Relaxed surfaces of Cu3Ta7O19 (P63/m)

Miller indices refer to the conventional cell with roughly a = 6.2 Å, c = 20.2 Å. A slab's termination, or an adsorbate's site, needn't be the most stable one. Unless it was free, the lattice is the bulk crystal's, which may come from another functional.

A (10-12) slab (18 Cu, 114 O and 42 Ta atoms), relaxed in r2SCAN with the first 92 atoms held:
174
Lattice="6.2291 0 0 0 22.9121 0 0 0 31.236" pbc="T T F"
O 4.868 0.107 11.872
O 5.462 9.344 11.921
O 0.774 2.15 12.152
Ta 1.997 20.699 12.209
O 3.115 9.27 12.404
O 0 20.726 12.404
Ta 1.117 9.093 12.49
Ta 3.975 13.351 12.532
O 4.068 6.749 12.577
O 1.541 13.388 12.559
Ta 5.093 1.82 12.672
O 3.115 2.228 12.722
O 5.546 18.131 12.715
O 3.881 20.366 12.735
O 2.022 22.48 12.882
Cu 1.557 5.105 13.238
Cu 4.672 5.105 13.238
Cu 1.557 16.561 13.238
Cu 4.672 16.561 13.238
O 1.093 10.643 13.595
O 5.462 12.757 13.742
O 0 7.983 13.755
Ta 4.251 8.391 13.805
O 3.798 14.992 13.762
O 5.275 3.462 13.9
O 1.573 19.735 13.918
Ta 5.368 19.772 13.945
Ta 1.997 1.118 13.987
O 0 0.941 14.073
O 3.115 12.397 14.073
O 2.34 8.061 14.325
Ta 1.117 12.424 14.268
O 3.881 0.866 14.556
O 4.476 10.104 14.605
O 0.683 5.544 14.834
O 1.637 2.905 14.944
O 2.161 16.926 14.972
O 5.568 21.37 14.961
O 3.889 19.109 15.09
O 1.477 14.214 15.22
O 0 18.592 15.341
O 4.656 7.436 15.497
Ta 0.861 7.479 15.512
Ta 0 3.835 15.618
Cu 3.115 3.835 15.618
Ta 4.251 11.722 15.583
Cu 0 15.291 15.618
Ta 3.115 15.291 15.618
O 1.573 0.235 15.739
Ta 5.368 0.191 15.724
Ta 1.978 18.86 15.653
O 0 11.991 15.895
O 4.752 16.369 16.016
O 2.34 11.474 16.146
O 4.592 4.766 16.292
O 0.661 9.213 16.275
O 4.068 13.656 16.264
O 5.546 2.127 16.402
O 1.754 20.478 16.631
O 2.348 6.804 16.68
O 3.889 22.521 16.911
Ta 5.112 18.158 16.968
Ta 4.232 6.552 17.249
O 0 6.729 17.163
O 3.115 18.185 17.163
O 0.954 4.208 17.336
Ta 0.861 10.811 17.291
O 4.656 10.848 17.318
Ta 1.978 22.192 17.431
O 2.431 15.591 17.474
O 0.767 17.826 17.494
O 0 22.6 17.481
O 5.136 19.94 17.641
Cu 1.557 2.565 17.998
Cu 4.672 2.565 17.998
Cu 1.557 14.021 17.998
Cu 4.672 14.021 17.998
O 4.207 8.103 18.354
O 3.115 5.442 18.514
O 2.348 10.217 18.501
O 0.683 12.451 18.521
Ta 1.136 5.85 18.564
O 2.161 0.922 18.659
Ta 2.254 17.231 18.704
O 4.688 17.194 18.677
Ta 5.112 21.49 18.746
O 0 9.857 18.832
O 3.115 21.313 18.832
Ta 4.232 9.884 19.027
O 5.455 5.521 19.084
O 0.767 21.238 19.315
O 1.361 7.564 19.364
O 3.343 0.026 7.366
O 0.531 22.677 7.659
Ta 5.033 0.578 7.871
O 5.218 2.455 7.916
O 0.672 9.497 8.007
O 2.426 20.517 8.143
Cu 1.433 7.882 8.437
Cu 1.564 18.947 8.496
Cu 5.401 8.639 8.912
Ta 1.993 22.245 8.885
O 3.008 10.684 9.011
O 0.612 17.504 8.985
Cu 3.866 19.624 8.955
O 2.139 6.339 9.095
O 3.122 3.579 9.248
Ta 1.124 10.958 9.251
Ta 5.024 3.679 9.436
O 1.094 12.897 9.508
O 4.834 22.825 9.498
O 5.481 10.785 9.79
O 2.248 1.059 9.888
O 0.626 3.452 9.931
O 4.845 5.554 9.937
O 3.912 8.166 10.034
O 5.243 19.543 10.203
O 0.675 21.665 10.187
O 4.461 16.928 10.43
Cu 0.056 6.596 10.568
O 3.091 21.359 10.587
Ta 3.077 6.407 10.665
Ta 3.922 10.11 10.688
Ta 6.088 17.727 10.661
Ta 2.211 2.746 10.793
Cu 2.953 17.883 10.756
O 1.558 10.173 10.891
Ta 1.138 14.227 10.939
Ta 5.067 21.378 10.935
O 4.596 2.714 10.98
O 3.033 14.391 11.064
O 1.573 19.003 11.26
O 0.935 16.162 11.445
O 1.511 7.392 11.483
O 5.537 13.942 11.515
O 2.445 4.724 11.596
O 3.714 11.74 11.627
O 3.824 2.9 19.649
O 0.683 16.503 19.673
O 2.279 18.874 19.835
O 5.197 14.266 19.881
O 4.771 0.267 20.007
O 4.49 11.624 20.148
O 4.916 19.967 20.052
O 3.17 16.189 20.184
Ta 5.092 16.205 20.19
Ta 2.99 1.118 20.313
Ta 4.052 4.745 20.315
O 1.719 4.97 20.303
Ta 1.09 9.184 20.313
Ta 0.126 12.587 20.306
Cu 6.213 1.245 20.626
Cu 2.998 12.704 20.594
Ta 2.089 20.559 20.63
O 5.384 8.939 20.902
O 2.997 9.262 20.903
O 0.821 10.966 21.066
O 1.409 13.559 21.158
O 2.455 22.465 21.182
O 1.498 2.121 21.318
O 5.684 4.152 21.286
O 3.979 6.512 21.373
O 1.104 7.616 21.656
O 5.184 17.506 21.685
Ta 5.109 19.384 21.711
Ta 1.282 4.038 21.837
O 0.605 20.206 21.879
O 3.196 4.024 21.998
Ta 4.11 8.139 22.121
O 3.449 20.083 22.188
O 1.069 5.329 23.343
Ta 1.044 7.215 23.356
O 5.533 7.972 23.535
O 2.723 8.07 23.623
